Relaxed structures from a DFT study of Si(nPr)Cl3 adsorbed on bare Cu(111)

They can include metastable forms and reference structures, such as a clean host or a free molecule. Learned potentials proposed many of the starting structures, and made any amorphous part.

A slab (C3Cl3Cu64H7Si), relaxed in r2SCAN+rVV10 with the first 32 atoms held:
78
Lattice="10.07 0 0 -5.035 8.7209 0 0 0 27" pbc="T T F"
Cu 0 1.454 5
Cu 2.518 1.454 5
Cu 5.035 1.454 5
Cu 7.553 1.454 5
Cu -1.259 3.634 5
Cu 1.259 3.634 5
Cu 3.776 3.634 5
Cu 6.294 3.634 5
Cu -2.518 5.814 5
Cu 0 5.814 5
Cu 2.518 5.814 5
Cu 5.035 5.814 5
Cu -3.776 7.994 5
Cu -1.259 7.994 5
Cu 1.259 7.994 5
Cu 3.776 7.994 5
Cu 1.259 0.727 7.056
Cu 3.776 0.727 7.056
Cu 6.294 0.727 7.056
Cu 8.811 0.727 7.056
Cu 0 2.907 7.056
Cu 2.518 2.907 7.056
Cu 5.035 2.907 7.056
Cu 7.553 2.907 7.056
Cu -1.259 5.087 7.056
Cu 1.259 5.087 7.056
Cu 3.776 5.087 7.056
Cu 6.294 5.087 7.056
Cu -2.518 7.267 7.056
Cu 0 7.267 7.056
Cu 2.518 7.267 7.056
Cu 5.035 7.267 7.056
Cu 2.479 0.021 9.09
Cu 4.997 0.023 9.095
Cu 7.516 0.022 9.096
Cu 10.033 0.021 9.093
Cu 1.222 2.204 9.099
Cu 3.74 2.201 9.096
Cu 6.255 2.202 9.097
Cu 8.773 2.201 9.095
Cu -0.036 4.385 9.112
Cu 2.479 4.379 9.099
Cu 4.998 4.382 9.094
Cu 7.514 4.381 9.095
Cu -1.294 6.56 9.103
Cu 1.215 6.562 9.104
Cu 3.74 6.564 9.092
Cu 6.255 6.564 9.091
Cu -0.05 1.479 11.119
Cu 2.474 1.475 11.121
Cu 4.988 1.482 11.131
Cu 7.503 1.482 11.129
Cu -1.316 3.654 11.119
Cu 1.217 3.656 11.143
Cu 3.735 3.66 11.123
Cu 6.243 3.66 11.131
Cu -2.578 5.84 11.115
Cu 2.476 5.843 11.112
Cu 4.987 5.841 11.124
Cu -3.822 8.021 11.122
Cu -1.309 8.031 11.119
Cu 1.213 8.029 11.123
Cu 3.731 8.023 11.123
Cu -0.05 5.845 11.157
H 2.991 5.948 13.564
H 4.23 8.24 13.634
H 1.731 8.034 13.941
Cl -0.524 5.947 14.022
Cl 1.381 3.246 14.25
H 8.608 0.828 14.62
C 2.643 6.19 14.581
C 3.739 8.47 14.588
C 2.431 7.702 14.718
Si 1.15 5.166 14.929
H 3.43 5.84 15.261
H 4.437 8.205 15.386
H 1.959 7.933 15.678
Cl 0.76 5.093 16.93

A slab (C3Cl3Cu64H7Si), relaxed in r2SCAN+rVV10 with the first 32 atoms held:
78
Lattice="10.07 0 0 -5.035 8.7209 0 0 0 27" pbc="T T F"
Cu 0 1.454 5
Cu 2.518 1.454 5
Cu 5.035 1.454 5
Cu 7.553 1.454 5
Cu -1.259 3.634 5
Cu 1.259 3.634 5
Cu 3.776 3.634 5
Cu 6.294 3.634 5
Cu -2.518 5.814 5
Cu 0 5.814 5
Cu 2.518 5.814 5
Cu 5.035 5.814 5
Cu -3.776 7.994 5
Cu -1.259 7.994 5
Cu 1.259 7.994 5
Cu 3.776 7.994 5
Cu 1.259 0.727 7.056
Cu 3.776 0.727 7.056
Cu 6.294 0.727 7.056
Cu 8.811 0.727 7.056
Cu 0 2.907 7.056
Cu 2.518 2.907 7.056
Cu 5.035 2.907 7.056
Cu 7.553 2.907 7.056
Cu -1.259 5.087 7.056
Cu 1.259 5.087 7.056
Cu 3.776 5.087 7.056
Cu 6.294 5.087 7.056
Cu -2.518 7.267 7.056
Cu 0 7.267 7.056
Cu 2.518 7.267 7.056
Cu 5.035 7.267 7.056
Cu 2.482 0.021 9.103
Cu 4.996 0.02 9.112
Cu 7.513 0.021 9.099
Cu 10.032 0.023 9.09
Cu 1.219 2.204 9.091
Cu 3.739 2.204 9.094
Cu 6.257 2.204 9.094
Cu 8.774 2.203 9.093
Cu -0.038 4.381 9.092
Cu 2.48 4.382 9.094
Cu 4.997 4.383 9.097
Cu 7.515 4.382 9.096
Cu -1.299 6.568 9.103
Cu 1.223 6.566 9.099
Cu 3.739 6.562 9.096
Cu 6.255 6.562 9.096
Cu -0.047 1.48 11.122
Cu 2.464 1.494 11.113
Cu 4.988 1.494 11.118
Cu 7.506 1.485 11.118
Cu -1.306 3.66 11.124
Cu 1.211 3.663 11.125
Cu 3.728 3.665 11.131
Cu 6.244 3.664 11.129
Cu -2.571 5.838 11.123
Cu -0.046 5.838 11.112
Cu 2.474 5.838 11.123
Cu 4.987 5.841 11.131
Cu -3.834 8.021 11.119
Cu 1.218 8.021 11.143
Cu 3.735 8.022 11.122
Cu -1.312 8.023 11.156
H -1.225 3.181 13.62
H 0.121 5.409 13.561
H -2.317 5.437 13.934
Cl -1.66 8.439 14.023
Cl 1.633 8.162 14.248
H 7.38 3.079 14.6
C -1.676 3.483 14.574
C -0.267 5.584 14.578
C -1.677 4.999 14.71
Si -0.139 7.389 14.928
H 0.432 5.082 15.258
H -1.097 3.012 15.372
H -2.119 5.285 15.671
Cl -0.272 7.764 16.929

A slab (C3Cl3Cu64H7Si), relaxed in r2SCAN+rVV10 with the first 32 atoms held:
78
Lattice="10.07 0 0 -5.035 8.7209 0 0 0 27" pbc="T T F"
Cu 0 1.454 5
Cu 2.518 1.454 5
Cu 5.035 1.454 5
Cu 7.553 1.454 5
Cu -1.259 3.634 5
Cu 1.259 3.634 5
Cu 3.776 3.634 5
Cu 6.294 3.634 5
Cu -2.518 5.814 5
Cu 0 5.814 5
Cu 2.518 5.814 5
Cu 5.035 5.814 5
Cu -3.776 7.994 5
Cu -1.259 7.994 5
Cu 1.259 7.994 5
Cu 3.776 7.994 5
Cu 1.259 0.727 7.056
Cu 3.776 0.727 7.056
Cu 6.294 0.727 7.056
Cu 8.811 0.727 7.056
Cu 0 2.907 7.056
Cu 2.518 2.907 7.056
Cu 5.035 2.907 7.056
Cu 7.553 2.907 7.056
Cu -1.259 5.087 7.056
Cu 1.259 5.087 7.056
Cu 3.776 5.087 7.056
Cu 6.294 5.087 7.056
Cu -2.518 7.267 7.056
Cu 0 7.267 7.056
Cu 2.518 7.267 7.056
Cu 5.035 7.267 7.056
Cu 2.488 0.019 9.091
Cu 4.999 0.026 9.084
Cu 7.519 0.02 9.082
Cu 10.038 0.02 9.084
Cu 1.227 2.217 9.107
Cu 3.753 2.203 9.134
Cu 6.254 2.183 9.123
Cu 8.774 2.196 9.092
Cu -0.019 4.38 9.122
Cu 2.484 4.379 9.114
Cu 4.992 4.373 9.107
Cu 7.522 4.378 9.083
Cu -1.282 6.556 9.095
Cu 1.231 6.553 9.115
Cu 3.729 6.55 9.111
Cu 6.26 6.558 9.086
Cu 2.454 1.444 11.101
Cu -0.048 1.468 11.113
Cu 7.53 1.484 11.134
Cu -1.313 3.656 11.116
Cu 6.272 3.664 11.116
Cu -2.571 5.829 11.117
Cu -0.074 5.843 11.147
Cu 5.022 5.859 11.109
Cu -3.822 8.015 11.119
Cu -1.316 8.009 11.108
Cu 1.217 8.04 11.105
Cu 3.748 8.028 11.104
Cu 4.998 1.475 11.209
Cu 1.188 3.634 11.181
Cu 3.768 3.658 11.155
Cu 2.486 5.875 11.177
Cl 2.499 4.361 13.022
H 7.968 1.389 13.286
Si 0.745 8.275 13.291
Cl 4.583 1.257 13.821
Cl -0.399 6.645 14.006
H -0.076 0.262 14.167
H 2.88 7.588 14.179
C 7.98 1.036 14.339
C 2.214 8.418 14.448
H -0.152 1.948 14.693
C 9.434 0.972 14.783
H 7.433 1.8 14.896
H 1.877 8.237 15.474
H 9.515 0.646 15.823

A slab (C3Cl3Cu64H7Si), relaxed in r2SCAN+rVV10 with the first 32 atoms held:
78
Lattice="10.07 0 0 -5.035 8.7209 0 0 0 27" pbc="T T F"
Cu 0 1.454 5
Cu 2.518 1.454 5
Cu 5.035 1.454 5
Cu 7.553 1.454 5
Cu -1.259 3.634 5
Cu 1.259 3.634 5
Cu 3.776 3.634 5
Cu 6.294 3.634 5
Cu -2.518 5.814 5
Cu 0 5.814 5
Cu 2.518 5.814 5
Cu 5.035 5.814 5
Cu -3.776 7.994 5
Cu -1.259 7.994 5
Cu 1.259 7.994 5
Cu 3.776 7.994 5
Cu 1.259 0.727 7.056
Cu 3.776 0.727 7.056
Cu 6.294 0.727 7.056
Cu 8.811 0.727 7.056
Cu 0 2.907 7.056
Cu 2.518 2.907 7.056
Cu 5.035 2.907 7.056
Cu 7.553 2.907 7.056
Cu -1.259 5.087 7.056
Cu 1.259 5.087 7.056
Cu 3.776 5.087 7.056
Cu 6.294 5.087 7.056
Cu -2.518 7.267 7.056
Cu 0 7.267 7.056
Cu 2.518 7.267 7.056
Cu 5.035 7.267 7.056
Cu 2.487 0.03 9.114
Cu 4.998 0.025 9.11
Cu 7.525 0.017 9.093
Cu 10.039 0.016 9.09
Cu 1.239 2.202 9.128
Cu 3.745 2.199 9.112
Cu 6.25 2.192 9.107
Cu 8.785 2.203 9.094
Cu -0.031 4.368 9.072
Cu 2.486 4.381 9.145
Cu 4.991 4.373 9.107
Cu 7.524 4.381 9.085
Cu -1.282 6.554 9.081
Cu 1.232 6.554 9.094
Cu 3.727 6.553 9.119
Cu 6.263 6.56 9.084
Cu -0.055 1.462 11.12
Cu 7.525 1.475 11.12
Cu -1.326 3.654 11.119
Cu 1.175 3.666 11.149
Cu 6.279 3.675 11.104
Cu -2.571 5.836 11.117
Cu -0.051 5.821 11.104
Cu 5.01 5.854 11.112
Cu -3.825 8.008 11.121
Cu -1.3 7.981 11.114
Cu 1.229 8.026 11.103
Cu 3.743 8.032 11.124
Cu 2.461 1.451 11.171
Cu 5.036 1.461 11.166
Cu 3.754 3.691 11.163
Cu 2.482 5.863 11.212
Cl 3.777 2.231 13.007
Si 0.359 5.303 13.262
H -1.329 7.793 13.286
Cl 0.431 3.278 13.902
Cl 2.287 6.023 13.858
H -1.782 5.514 14.339
C -1.085 7.563 14.343
C -0.843 6.066 14.484
H -0.166 8.119 14.556
H -3.161 7.552 14.945
H 2.652 0.413 15.085
C -2.231 8.061 15.211
H -0.483 5.822 15.491
H -2.034 7.865 16.268

A slab (C3Cl3Cu64H7Si), relaxed in r2SCAN+rVV10 with the first 32 atoms held:
78
Lattice="10.07 0 0 -5.035 8.7209 0 0 0 27" pbc="T T F"
Cu 0 1.454 5
Cu 2.518 1.454 5
Cu 5.035 1.454 5
Cu 7.553 1.454 5
Cu -1.259 3.634 5
Cu 1.259 3.634 5
Cu 3.776 3.634 5
Cu 6.294 3.634 5
Cu -2.518 5.814 5
Cu 0 5.814 5
Cu 2.518 5.814 5
Cu 5.035 5.814 5
Cu -3.776 7.994 5
Cu -1.259 7.994 5
Cu 1.259 7.994 5
Cu 3.776 7.994 5
Cu 1.259 0.727 7.056
Cu 3.776 0.727 7.056
Cu 6.294 0.727 7.056
Cu 8.811 0.727 7.056
Cu 0 2.907 7.056
Cu 2.518 2.907 7.056
Cu 5.035 2.907 7.056
Cu 7.553 2.907 7.056
Cu -1.259 5.087 7.056
Cu 1.259 5.087 7.056
Cu 3.776 5.087 7.056
Cu 6.294 5.087 7.056
Cu -2.518 7.267 7.056
Cu 0 7.267 7.056
Cu 2.518 7.267 7.056
Cu 5.035 7.267 7.056
Cu 2.487 0.013 9.104
Cu 4.999 0.005 9.121
Cu 7.528 0.025 9.081
Cu 10.037 0.006 9.135
Cu 1.228 2.195 9.083
Cu 3.748 2.196 9.093
Cu 6.26 2.193 9.084
Cu 8.775 2.197 9.086
Cu -0.033 4.375 9.09
Cu 2.482 4.397 9.116
Cu 5.004 4.378 9.089
Cu 7.518 4.4 9.117
Cu -1.296 6.566 9.107
Cu 1.229 6.554 9.087
Cu 3.731 6.571 9.126
Cu 6.269 6.565 9.107
Cu -0.045 1.509 11.11
Cu 2.476 1.511 11.098
Cu 4.999 1.492 11.128
Cu 7.503 1.503 11.103
Cu -1.301 3.648 11.123
Cu 1.206 3.646 11.118
Cu 6.244 3.647 11.116
Cu 3.739 3.652 11.117
Cu -0.037 5.812 11.085
Cu 4.978 5.812 11.092
Cu -3.845 8.041 11.15
Cu 1.241 8.01 11.119
Cu -2.565 5.789 11.18
Cu 2.466 5.823 11.206
Cu -1.268 8.039 11.166
Cu 3.722 8.035 11.194
Cl -2.588 7.302 13.014
H 4.978 1.2 13.289
Si 1.942 7.652 13.253
Cl 3.819 8.494 13.84
Cl 2.184 5.628 13.89
C 5.366 1.072 14.319
H 6.245 1.723 14.383
H -0.153 7.691 14.473
C 0.732 8.337 14.517
H 4.01 2.574 15.096
H 3.389 0.92 15.182
C 4.286 1.535 15.286
H 1.192 8.189 15.501
H 4.627 1.46 16.321

A slab (C3Cl3Cu64H7Si), relaxed in rev-vdW-DF2 with the first 32 atoms held:
78
Lattice="10.204 0 0 -5.102 8.8369 0 0 0 27.3591" pbc="T T F"
Cu 0 1.473 5.066
Cu 2.551 1.473 5.066
Cu 5.102 1.473 5.066
Cu 7.653 1.473 5.066
Cu -1.276 3.682 5.066
Cu 1.276 3.682 5.066
Cu 3.826 3.682 5.066
Cu 6.378 3.682 5.066
Cu -2.551 5.891 5.066
Cu 0 5.891 5.066
Cu 2.551 5.891 5.066
Cu 5.102 5.891 5.066
Cu -3.826 8.1 5.066
Cu -1.276 8.1 5.066
Cu 1.276 8.1 5.066
Cu 3.826 8.1 5.066
Cu 1.276 0.737 7.15
Cu 3.826 0.737 7.15
Cu 6.378 0.737 7.15
Cu 8.928 0.737 7.15
Cu 0 2.946 7.15
Cu 2.551 2.946 7.15
Cu 5.102 2.946 7.15
Cu 7.653 2.946 7.15
Cu -1.276 5.155 7.15
Cu 1.276 5.155 7.15
Cu 3.826 5.155 7.15
Cu 6.378 5.155 7.15
Cu -2.551 7.364 7.15
Cu 0 7.364 7.15
Cu 2.552 7.364 7.15
Cu 5.102 7.364 7.15
Cu 2.516 0.019 9.212
Cu 5.067 0.02 9.215
Cu 7.619 0.02 9.215
Cu 10.17 0.018 9.213
Cu 1.241 2.229 9.217
Cu 3.793 2.227 9.216
Cu 6.342 2.228 9.217
Cu 8.893 2.227 9.214
Cu -0.034 4.439 9.224
Cu 2.515 4.434 9.215
Cu 5.068 4.437 9.214
Cu 7.617 4.437 9.214
Cu -1.309 6.646 9.219
Cu 1.237 6.647 9.217
Cu 3.794 6.647 9.21
Cu 6.342 6.647 9.212
Cu -0.044 1.493 11.269
Cu 2.511 1.491 11.273
Cu 5.06 1.496 11.281
Cu 7.609 1.495 11.279
Cu -1.324 3.7 11.27
Cu 1.236 3.701 11.284
Cu 3.788 3.703 11.273
Cu 6.333 3.704 11.281
Cu -2.602 5.913 11.267
Cu -0.044 5.916 11.289
Cu 2.511 5.914 11.26
Cu 5.059 5.912 11.273
Cu -3.867 8.123 11.273
Cu -1.32 8.129 11.272
Cu 1.233 8.127 11.273
Cu 3.785 8.122 11.271
H 2.826 5.908 13.743
H 4.202 8.155 13.823
Cl -0.615 5.995 14.359
H 1.745 8.048 14.415
Cl 1.19 3.196 14.536
C 2.595 6.097 14.813
C 3.848 8.304 14.86
H 8.871 0.551 15.029
C 2.507 7.606 15.081
Si 1.06 5.139 15.221
H 3.418 5.637 15.389
H 4.623 7.905 15.533
H 2.162 7.787 16.113
Cl 0.739 5.082 17.249

A slab (C3Cl3Cu64H7Si), relaxed in vdW-DF2 with the first 32 atoms held:
78
Lattice="10.6168 0 0 -5.3084 9.1944 0 0 0 28.4661" pbc="T T F"
Cu 0 1.533 5.271
Cu 2.655 1.533 5.271
Cu 5.308 1.533 5.271
Cu 7.963 1.533 5.271
Cu -1.327 3.831 5.271
Cu 1.327 3.831 5.271
Cu 3.981 3.831 5.271
Cu 6.636 3.831 5.271
Cu -2.655 6.13 5.271
Cu 0 6.13 5.271
Cu 2.655 6.13 5.271
Cu 5.308 6.13 5.271
Cu -3.981 8.428 5.271
Cu -1.327 8.428 5.271
Cu 1.327 8.428 5.271
Cu 3.981 8.428 5.271
Cu 1.327 0.766 7.439
Cu 3.981 0.766 7.439
Cu 6.636 0.766 7.439
Cu 9.289 0.766 7.439
Cu 0 3.065 7.439
Cu 2.655 3.065 7.439
Cu 5.308 3.065 7.439
Cu 7.963 3.065 7.439
Cu -1.327 5.363 7.439
Cu 1.327 5.363 7.439
Cu 3.981 5.363 7.439
Cu 6.636 5.363 7.439
Cu -2.655 7.662 7.439
Cu 0 7.662 7.439
Cu 2.655 7.662 7.439
Cu 5.308 7.662 7.439
Cu 2.631 0.015 9.585
Cu 5.285 0.016 9.587
Cu 7.94 0.016 9.586
Cu 10.595 0.015 9.585
Cu 1.305 2.314 9.589
Cu 3.959 2.312 9.589
Cu 6.612 2.313 9.59
Cu 9.266 2.312 9.588
Cu -0.023 4.612 9.592
Cu 2.631 4.609 9.587
Cu 5.286 4.61 9.587
Cu 7.939 4.611 9.588
Cu -1.351 6.91 9.589
Cu 1.303 6.911 9.586
Cu 3.961 6.91 9.582
Cu 6.612 6.911 9.586
Cu -0.023 1.547 11.739
Cu 2.632 1.546 11.744
Cu 5.286 1.548 11.748
Cu 7.94 1.547 11.746
Cu -1.353 3.844 11.739
Cu 1.306 3.845 11.746
Cu 3.961 3.846 11.742
Cu 6.612 3.845 11.747
Cu -2.682 6.144 11.738
Cu -0.023 6.148 11.739
Cu 2.635 6.146 11.727
Cu 5.287 6.143 11.739
Cu -4.002 8.443 11.741
Cu -1.351 8.448 11.738
Cu 1.307 8.447 11.739
Cu 3.961 8.444 11.734
H 2.919 6.268 14.499
H 4.417 8.46 14.528
Cl -0.517 6.468 15.175
H 1.976 8.467 15.209
Cl 1.217 3.585 15.35
C 2.733 6.46 15.564
C 4.111 8.623 15.567
H 9.395 0.507 15.742
C 2.733 7.987 15.839
Si 1.158 5.558 16.024
H 3.545 5.97 16.115
H 4.88 8.19 16.213
H 2.444 8.178 16.878
Cl 0.888 5.535 18.083

A slab (C3Cl3Cu64H7Si), relaxed in rev-vdW-DF2 with the first 32 atoms held:
78
Lattice="10.204 0 0 -5.102 8.8369 0 0 0 27.3591" pbc="T T F"
Cu 0 1.473 5.066
Cu 2.551 1.473 5.066
Cu 5.102 1.473 5.066
Cu 7.653 1.473 5.066
Cu -1.276 3.682 5.066
Cu 1.276 3.682 5.066
Cu 3.826 3.682 5.066
Cu 6.378 3.682 5.066
Cu -2.551 5.891 5.066
Cu 0 5.891 5.066
Cu 2.551 5.891 5.066
Cu 5.102 5.891 5.066
Cu -3.826 8.1 5.066
Cu -1.276 8.1 5.066
Cu 1.276 8.1 5.066
Cu 3.826 8.1 5.066
Cu 1.276 0.737 7.15
Cu 3.826 0.737 7.15
Cu 6.378 0.737 7.15
Cu 8.928 0.737 7.15
Cu 0 2.946 7.15
Cu 2.551 2.946 7.15
Cu 5.102 2.946 7.15
Cu 7.653 2.946 7.15
Cu -1.276 5.155 7.15
Cu 1.276 5.155 7.15
Cu 3.826 5.155 7.15
Cu 6.378 5.155 7.15
Cu -2.551 7.364 7.15
Cu 0 7.364 7.15
Cu 2.552 7.364 7.15
Cu 5.102 7.364 7.15
Cu 2.524 0.029 9.232
Cu 5.068 0.024 9.228
Cu 7.628 0.017 9.211
Cu 10.176 0.014 9.208
Cu 1.26 2.229 9.244
Cu 3.799 2.226 9.232
Cu 6.336 2.219 9.226
Cu 8.904 2.231 9.212
Cu -0.028 4.427 9.19
Cu 5.061 4.429 9.226
Cu 7.627 4.437 9.202
Cu -1.293 6.637 9.201
Cu 1.249 6.638 9.216
Cu 3.782 6.64 9.235
Cu 6.351 6.646 9.202
Cu 2.525 4.437 9.26
Cu 1.251 8.129 11.249
Cu -0.05 1.481 11.266
Cu 2.495 1.466 11.315
Cu 5.109 1.476 11.312
Cu 7.631 1.492 11.271
Cu -1.337 3.7 11.265
Cu 1.199 3.714 11.284
Cu 3.809 3.741 11.308
Cu 6.369 3.722 11.251
Cu -2.599 5.911 11.265
Cu -0.046 5.893 11.266
Cu 2.525 5.939 11.35
Cu 5.082 5.93 11.26
Cu -3.869 8.112 11.269
Cu -1.31 8.084 11.256
Cu 3.799 8.136 11.272
Cl 3.82 2.257 13.164
Si 0.342 5.343 13.448
H -1.297 7.887 13.51
Cl 2.292 6.059 14.03
Cl 0.407 3.308 14.096
H -1.807 5.598 14.543
C -1.042 7.636 14.566
C -0.846 6.127 14.69
H -0.094 8.162 14.773
H -3.118 7.69 15.217
H 2.827 0.416 15.352
C -2.156 8.166 15.466
H -0.479 5.857 15.697
H -1.942 7.954 16.525

A slab (C3Cl3Cu64H7Si), relaxed in vdW-DF2 with the first 32 atoms held:
78
Lattice="10.6168 0 0 -5.3084 9.1944 0 0 0 28.4661" pbc="T T F"
Cu 0 1.533 5.271
Cu 2.655 1.533 5.271
Cu 5.308 1.533 5.271
Cu 7.963 1.533 5.271
Cu -1.327 3.831 5.271
Cu 1.327 3.831 5.271
Cu 3.981 3.831 5.271
Cu 6.636 3.831 5.271
Cu -2.655 6.13 5.271
Cu 0 6.13 5.271
Cu 2.655 6.13 5.271
Cu 5.308 6.13 5.271
Cu -3.981 8.428 5.271
Cu -1.327 8.428 5.271
Cu 1.327 8.428 5.271
Cu 3.981 8.428 5.271
Cu 1.327 0.766 7.439
Cu 3.981 0.766 7.439
Cu 6.636 0.766 7.439
Cu 9.289 0.766 7.439
Cu 0 3.065 7.439
Cu 2.655 3.065 7.439
Cu 5.308 3.065 7.439
Cu 7.963 3.065 7.439
Cu -1.327 5.363 7.439
Cu 1.327 5.363 7.439
Cu 3.981 5.363 7.439
Cu 6.636 5.363 7.439
Cu -2.655 7.662 7.439
Cu 0 7.662 7.439
Cu 2.655 7.662 7.439
Cu 5.308 7.662 7.439
Cu 2.64 0.026 9.605
Cu 5.285 0.02 9.605
Cu 7.947 0.006 9.58
Cu 10.597 0.007 9.573
Cu 1.325 2.307 9.605
Cu 3.963 2.31 9.62
Cu 6.6 2.303 9.601
Cu 9.273 2.311 9.569
Cu -0.02 4.625 9.591
Cu 2.644 4.598 9.613
Cu 5.274 4.597 9.605
Cu 7.95 4.61 9.562
Cu -1.322 6.891 9.584
Cu 1.289 6.898 9.596
Cu 3.958 6.91 9.583
Cu 6.622 6.907 9.568
Cu -0.042 1.529 11.719
Cu 7.963 1.538 11.736
Cu -1.371 3.822 11.704
Cu 1.271 3.846 11.702
Cu 6.655 3.866 11.703
Cu -2.687 6.131 11.706
Cu 2.652 6.167 11.718
Cu 5.303 6.167 11.726
Cu -4.018 8.422 11.721
Cu -1.35 8.398 11.695
Cu 1.331 8.45 11.713
Cu 3.97 8.447 11.737
Cu 2.575 1.496 11.778
Cu 5.353 1.518 11.775
Cu 3.981 3.925 11.786
Cu -0.017 6.135 11.885
Cl 3.943 2.349 13.69
H -1.603 8.404 14.118
Si 0.126 5.963 14.228
Cl 0.43 3.923 14.847
H -2.215 6.006 14.94
Cl 1.854 6.995 14.978
C -1.617 8.095 15.176
C -1.341 6.579 15.277
H -3.799 8.008 15.258
H 2.185 0.392 15.694
H -0.807 8.65 15.657
C -2.975 8.507 15.778
H -1.148 6.289 16.316
H -3.033 8.236 16.835
